Relaxed structures: I4/m Zr5Te4(100) on Im-3m W(110)

2 cells of Zr5Te4(100) on 12 of W(110), with [001] along [1-12]; the film is strained by +1.3% and +0.0% in the plane and −0.7% along its normal. The learned potential PET-MAD placed the film on the substrate, for up to three pairs of terminations. DFT then relaxed up to 6 Å on each side of the interface, with the rest of the substrate held and the rest of the film rigid, and the same atoms of each slab alone.

The interface (24 Te, 72 W and 30 Zr atoms), relaxed in r2SCAN+rVV10:
126
Lattice="0 7.7376 0 -10.9426 0 0 0 0 43.2" pbc="T T F"
W -10.03 1.292 6.868
W -7.294 1.292 6.868
W -4.559 1.292 6.868
W -1.823 1.292 6.868
W -8.206 3.872 6.868
W -5.47 3.872 6.868
W -2.735 3.872 6.868
W 0.001 3.872 6.868
W -9.118 6.451 6.868
W -6.382 6.451 6.868
W -3.647 6.451 6.868
W -0.911 6.451 6.868
W -10.941 0.001 9.019
W -8.206 0.001 9.019
W -5.47 0.001 9.019
W -2.734 0.001 9.019
W -9.118 2.58 9.019
W -6.382 2.58 9.019
W -3.646 2.58 9.019
W -0.911 2.58 9.019
W -10.029 5.16 9.019
W -7.294 5.16 9.019
W -4.558 5.16 9.019
W -1.823 5.16 9.019
W -10.031 1.29 11.247
W -7.295 1.29 11.247
W -4.559 1.29 11.247
W -1.824 1.29 11.247
W -8.207 3.869 11.247
W -5.471 3.869 11.247
W -2.736 3.869 11.247
W 0 3.869 11.247
W -9.119 6.448 11.247
W -6.383 6.448 11.247
W -3.647 6.448 11.247
W -0.912 6.448 11.247
W -9.122 2.579 13.485
W -6.393 2.576 13.469
W -3.642 2.578 13.479
W -0.9 2.581 13.483
W -10.029 5.16 13.489
W -7.305 5.161 13.485
W -4.56 5.159 13.472
W -1.82 5.155 13.481
W -10.939 7.735 13.492
W -8.217 7.735 13.485
W -5.473 7.737 13.472
W -2.728 7.736 13.476
W -7.309 1.27 15.709
W -4.551 1.29 15.69
W -1.801 1.296 15.712
W -10.938 3.881 15.739
W -8.224 3.873 15.73
W -5.481 3.861 15.675
W -2.73 3.861 15.716
W -3.644 6.442 15.687
W -0.897 6.437 15.722
W -6.402 6.451 15.71
W -10.021 1.29 15.754
W -9.124 6.455 15.776
W -6.438 2.556 17.81
W -4.663 5.165 17.805
W -2.63 7.696 17.825
W -5.474 0.025 17.905
W -9.12 2.576 17.93
W -0.868 2.59 17.929
W -10.904 0.035 18.036
W -3.641 2.575 17.959
W -7.334 5.121 17.973
W -1.806 5.128 17.97
W -10.072 5.183 17.988
W -8.15 7.721 18.009
Te -3.863 0.479 20.098
Te -3.512 4.673 20.131
Zr -6.105 6.303 20.346
Zr -1.229 6.647 20.343
Zr -5.79 2.711 20.397
Zr -1.804 2.423 20.62
Te -7.371 0.654 21.976
Te -7.45 4.445 22.101
Zr -4.37 4.465 22.744
Zr -4.357 0.583 22.772
Te -1.267 0.582 23.026
Te -1.263 4.443 23.008
Zr -6.466 2.522 24.071
Zr -6.465 6.42 24.052
Zr -2.839 2.524 24.608
Zr -2.828 6.378 24.62
Te -9.256 2.512 24.954
Te -9.257 6.391 24.95
Te -4.935 0.6 25.649
Te -4.935 4.469 25.649
Zr -0.284 0.566 25.908
Zr -0.284 4.435 25.908
Zr -7.754 0.592 26.545
Zr -7.754 4.461 26.545
Te -1.911 2.506 27.397
Te -1.911 6.375 27.397
Zr -9.826 2.526 27.968
Zr -9.826 6.394 27.968
Te -6.792 2.533 28.537
Te -6.792 6.402 28.537
Zr -0.965 0.587 29.397
Zr -0.965 4.456 29.397
Zr -8.421 0.608 30.027
Zr -8.421 4.477 30.027
Te -3.771 0.574 30.287
Te -3.771 4.443 30.287
Te -10.404 2.53 30.994
Te -10.404 6.399 30.994
Zr -5.781 2.512 31.293
Zr -5.781 6.381 31.293
Zr -2.253 2.513 31.938
Zr -2.253 6.382 31.938
Te -7.461 0.581 32.796
Te -7.461 4.449 32.796
Zr -4.354 0.58 33.291
Zr -4.354 4.449 33.291
Te -1.315 0.579 33.977
Te -1.315 4.448 33.977
Zr -6.245 2.514 34.603
Zr -6.245 6.382 34.603
Zr -3.092 2.515 35.236
Zr -3.092 6.384 35.236
Te -4.949 0.579 36.378
Te -4.949 4.448 36.378

The strained slab of I4/m Zr5Te4(100) alone (24 Te and 30 Zr atoms), relaxed in r2SCAN+rVV10:
54
Lattice="0 7.7376 0 -10.9426 0 0 0 0 30.24" pbc="T T F"
Te -3.738 0.582 6.731
Te -3.743 4.452 6.73
Zr -5.585 2.515 7.858
Zr -5.585 6.388 7.858
Zr -2.426 2.519 8.489
Zr -2.427 6.383 8.489
Te -7.365 0.583 9.14
Te -7.364 4.452 9.139
Zr -4.317 0.584 9.79
Zr -4.317 4.453 9.79
Te -1.238 0.581 10.297
Te -1.237 4.45 10.299
Zr -6.451 2.52 11.184
Zr -6.452 6.388 11.184
Zr -2.881 2.516 11.791
Zr -2.881 6.386 11.791
Te -9.228 2.507 12.095
Te -9.228 6.375 12.095
Te -4.918 0.59 12.801
Te -4.918 4.458 12.801
Zr -0.268 0.556 13.059
Zr -0.268 4.425 13.059
Zr -7.738 0.582 13.697
Zr -7.738 4.451 13.697
Te -1.895 2.496 14.548
Te -1.895 6.364 14.548
Zr -9.81 2.515 15.119
Zr -9.81 6.384 15.119
Te -6.775 2.522 15.689
Te -6.775 6.391 15.689
Zr -0.949 0.577 16.549
Zr -0.949 4.446 16.549
Zr -8.405 0.598 17.179
Zr -8.405 4.466 17.179
Te -3.754 0.564 17.439
Te -3.754 4.433 17.439
Te -10.387 2.519 18.145
Te -10.387 6.388 18.145
Zr -5.765 2.502 18.445
Zr -5.765 6.371 18.445
Zr -2.236 2.503 19.09
Zr -2.236 6.371 19.09
Te -7.444 0.57 19.948
Te -7.444 4.439 19.948
Zr -4.337 0.569 20.443
Zr -4.337 4.438 20.443
Te -1.298 0.569 21.129
Te -1.298 4.438 21.129
Zr -6.229 2.503 21.755
Zr -6.229 6.372 21.755
Zr -3.076 2.505 22.387
Zr -3.076 6.373 22.387
Te -4.932 0.569 23.529
Te -4.932 4.438 23.529
